Relaxed point defects in Bi2SiO5 (Cmc21)

Each is one defect in a periodic cell, named by the atoms that it adds and removes. Nearby atoms may have rearranged, and its site needn't be the most stable one. Unless it was free, the lattice is the bulk crystal's, which may come from another functional.

Sr in place of one Bi atom (Bi15O40Si8Sr, charge -1), loosely relaxed in r2SCAN:
64
Lattice="7.6182 2.7448 5.3403 7.6182 2.7448 -5.3403 0 10.9794 0" pbc="T T T"
O 7.715 5.592 -4.228
O 7.599 11.102 -4.242
O 6.223 3.744 -3.104
O 6.25 9.169 -3.107
O 9.013 9.215 -3.096
O 8.988 3.665 -3.025
Si 7.62 10.008 -2.987
Si 7.629 4.506 -2.949
Bi 10.171 7.019 -2.682
Bi 10.16 12.546 -2.72
Bi 5.12 7.035 -2.629
Bi 5.07 12.489 -2.633
O 7.596 10.86 -1.567
O 3.816 2.851 -1.467
O 7.635 5.372 -1.539
O 11.445 8.294 -1.455
O 3.868 10.984 -1.493
O 11.445 11.049 -1.463
O 11.393 5.532 -1.433
O 3.806 5.576 -1.446
O 3.802 8.287 -1.437
O 11.416 13.794 -1.436
O 1.341 10.007 -0.469
O 1.398 4.547 -0.412
O 6.229 7.26 -0.415
O 9.003 7.309 -0.403
O 13.862 9.992 -0.415
O 6.233 12.782 -0.422
O 9.003 12.751 -0.381
O 13.823 15.504 -0.412
Si 7.629 6.481 -0.293
Si 7.612 11.953 -0.308
Sr 2.284 1.316 -0.089
Bi 10.132 3.94 -0.013
Bi 5.087 3.959 0.01
Bi 12.722 6.648 0.001
Bi 2.52 6.724 -0.003
Bi 10.161 9.436 -0.004
Bi 5.064 9.524 0.004
Bi 12.712 12.187 -0.002
O 7.66 5.647 1.144
O 7.564 11.087 1.104
O 11.414 5.412 1.227
O 3.808 5.46 1.211
O 3.803 8.171 1.208
O 11.447 8.16 1.21
O 11.455 10.902 1.225
O 11.431 13.65 1.195
O 3.808 2.781 1.274
O 3.894 10.885 1.292
O 6.27 9.113 2.235
O 9.031 9.225 2.239
O 6.264 3.73 2.263
O 9.043 3.713 2.285
Si 7.615 9.983 2.35
Si 7.652 4.521 2.374
Bi 5.097 7.039 2.642
Bi 5.034 12.489 2.608
Bi 10.177 7.034 2.653
Bi 10.155 12.512 2.687
O 7.712 5.319 3.836
O 7.56 10.814 3.778
Si 7.639 6.472 5.047
Si 7.585 11.939 5.008

Sr in place of one Bi atom (Bi15O40Si8Sr, charge +1), loosely relaxed in r2SCAN:
64
Lattice="7.6182 2.7448 5.3403 7.6182 2.7448 -5.3403 0 10.9794 0" pbc="T T T"
O 7.448 11.157 -4.266
O 7.77 5.558 -4.197
O 6.318 9.055 -3.178
O 8.881 3.464 -3.127
O 9.056 9.415 -3.069
O 6.147 3.847 -3.017
Si 7.577 10.049 -3.027
Si 7.645 4.456 -2.928
Bi 5.058 6.884 -2.715
Bi 10.106 7.04 -2.68
Bi 5.177 12.725 -2.583
Bi 10.083 12.464 -2.536
O 7.413 10.89 -1.607
O 11.433 13.815 -1.579
O 7.832 5.277 -1.512
O 3.765 2.898 -1.434
O 3.739 5.584 -1.405
O 11.361 5.57 -1.385
O 3.907 8.257 -1.439
O 11.386 8.273 -1.401
O 3.935 11.037 -1.351
O 11.415 11.008 -1.414
O 1.357 9.923 -0.508
O 9.088 12.569 -0.514
O 6.36 12.994 -0.46
O 13.84 15.625 -0.53
O 1.318 4.639 -0.372
O 6.163 6.933 -0.355
O 8.895 7.376 -0.358
Si 7.667 6.352 -0.257
O 13.779 9.911 -0.3
Si 7.585 11.965 -0.348
Sr 2.133 1.353 -0.122
Bi 4.976 4.06 0.035
Bi 2.539 6.849 0.045
Bi 12.637 6.783 -0.01
Bi 5.446 9.126 -0.044
Bi 10.092 9.484 -0.001
Bi 10.251 3.945 0.075
O 4.045 10.887 0.122
Bi 12.766 12.129 0.085
O 7.53 11.137 1.083
O 7.769 5.521 1.167
O 11.415 5.465 1.245
O 3.94 8.211 1.227
O 11.438 10.877 1.249
O 3.728 2.822 1.317
O 3.744 5.526 1.276
O 11.358 8.19 1.256
O 11.51 13.647 1.313
O 6.351 9.042 2.15
O 9.074 9.355 2.282
Si 7.612 10.027 2.336
O 9.014 3.599 2.401
O 6.214 3.773 2.38
Si 7.666 4.476 2.446
Bi 5.054 6.971 2.703
Bi 10.053 7.097 2.733
Bi 5.115 12.713 2.69
Bi 10.193 12.43 2.767
O 7.426 10.83 3.754
O 7.739 5.353 3.869
Si 7.544 11.962 4.968
Si 7.61 6.485 5.106

Sr in place of one Bi atom (Bi15O40Si8Sr, atomic moments summing to 0.9 μB), loosely relaxed in r2SCAN:
64
Lattice="7.6182 2.7448 5.3403 7.6182 2.7448 -5.3403 0 10.9794 0" pbc="T T T"
O 7.532 11.13 -4.251
O 7.747 5.575 -4.24
O 6.216 3.751 -3.117
O 6.265 9.141 -3.117
O 9.023 9.275 -3.098
O 8.986 3.634 -3.025
Si 7.637 4.494 -2.956
Si 7.606 10.03 -2.996
Bi 10.126 7.079 -2.672
Bi 10.207 12.558 -2.686
Bi 5.126 6.999 -2.639
Bi 5.061 12.509 -2.597
O 7.551 10.871 -1.573
O 7.643 5.365 -1.549
O 3.886 10.966 -1.454
O 11.453 11.073 -1.462
O 3.788 2.856 -1.445
O 3.792 5.567 -1.445
O 11.347 5.571 -1.413
O 3.836 8.267 -1.437
O 11.422 8.306 -1.437
O 11.442 13.836 -1.416
O 13.805 15.472 -0.566
O 1.33 9.99 -0.473
O 1.361 4.583 -0.435
O 6.21 7.229 -0.408
O 8.976 7.314 -0.388
O 13.828 9.943 -0.403
O 9.036 12.707 -0.401
O 6.258 12.844 -0.447
Si 7.618 6.458 -0.291
Si 7.608 11.97 -0.317
Sr 2.283 1.298 -0.076
Bi 10.127 3.933 0.042
Bi 5.051 3.992 -0.005
Bi 12.674 6.721 0.027
Bi 2.524 6.754 -0.007
Bi 5.128 9.48 -0.003
Bi 10.142 9.476 0.005
Bi 12.742 12.169 0.036
O 7.634 5.594 1.134
O 7.523 11.115 1.107
O 11.405 5.419 1.238
O 3.786 5.482 1.215
O 3.811 8.206 1.207
O 11.417 8.162 1.215
O 11.462 10.891 1.232
O 11.448 13.641 1.213
O 3.798 2.798 1.298
O 4.012 10.934 1.35
O 6.308 9.062 2.194
O 9.056 9.248 2.196
O 6.249 3.681 2.295
O 9.03 3.674 2.275
Si 7.623 9.974 2.322
Si 7.645 4.488 2.381
Bi 5.09 7.038 2.649
Bi 10.134 7.045 2.674
Bi 10.187 12.491 2.707
Bi 4.972 12.571 2.678
O 7.72 5.31 3.825
O 7.573 10.759 3.771
Si 7.63 6.462 5.041
Si 7.579 11.911 4.966

Sr in place of one Bi atom (Bi15O40Si8Sr, charge +2, atomic moments summing to 0.9 μB), loosely relaxed in r2SCAN:
64
Lattice="7.6182 2.7448 5.3403 7.6182 2.7448 -5.3403 0 10.9794 0" pbc="T T T"
O 7.364 11.188 -4.268
O 7.757 5.551 -4.201
O 6.346 9.031 -3.2
O 8.873 3.447 -3.139
O 9.069 9.509 -3.084
O 6.146 3.844 -3.003
Si 7.561 10.079 -3.038
Si 7.652 4.454 -2.931
Bi 5.043 6.871 -2.765
Bi 10.084 7.035 -2.717
Bi 5.209 12.813 -2.614
Bi 10.088 12.465 -2.5
O 7.368 10.896 -1.605
O 3.731 2.901 -1.453
O 7.837 5.275 -1.518
O 3.937 8.316 -1.497
O 11.434 13.815 -1.514
O 3.734 5.622 -1.4
O 11.336 5.592 -1.398
O 11.36 8.274 -1.413
O 11.426 11 -1.42
O 4.007 11.019 -1.135
O 13.884 15.703 -0.561
O 1.4 9.822 -0.506
O 9.078 12.546 -0.497
O 6.356 13.026 -0.473
O 1.294 4.661 -0.378
O 8.859 7.404 -0.361
Si 7.558 11.972 -0.35
Si 7.677 6.334 -0.255
O 6.157 6.909 -0.342
O 13.759 9.893 -0.297
Sr 2.04 1.307 -0.172
Bi 5.572 9.016 -0.054
Bi 4.964 4.061 0.045
Bi 12.611 6.814 -0.041
Bi 10.068 9.476 -0.046
Bi 10.235 3.931 0.131
Bi 2.533 6.915 0.066
Bi 12.784 12.13 0.088
O 4.095 10.944 0.204
O 7.473 11.149 1.083
O 7.792 5.493 1.154
O 11.432 5.455 1.221
O 3.991 8.237 1.19
O 11.335 8.202 1.241
O 11.417 10.873 1.224
O 3.694 2.813 1.298
O 3.727 5.54 1.274
O 11.485 13.596 1.377
O 6.476 8.936 2.098
O 9.137 9.518 2.342
Si 7.614 10.05 2.343
O 8.978 3.548 2.42
O 6.173 3.802 2.373
Si 7.652 4.459 2.44
Bi 10.151 12.275 2.626
Bi 5.053 6.954 2.715
Bi 5.118 12.725 2.711
Bi 10.013 7.145 2.765
O 7.316 10.831 3.754
O 7.733 5.359 3.852
Si 7.537 11.967 4.959
Si 7.601 6.481 5.1
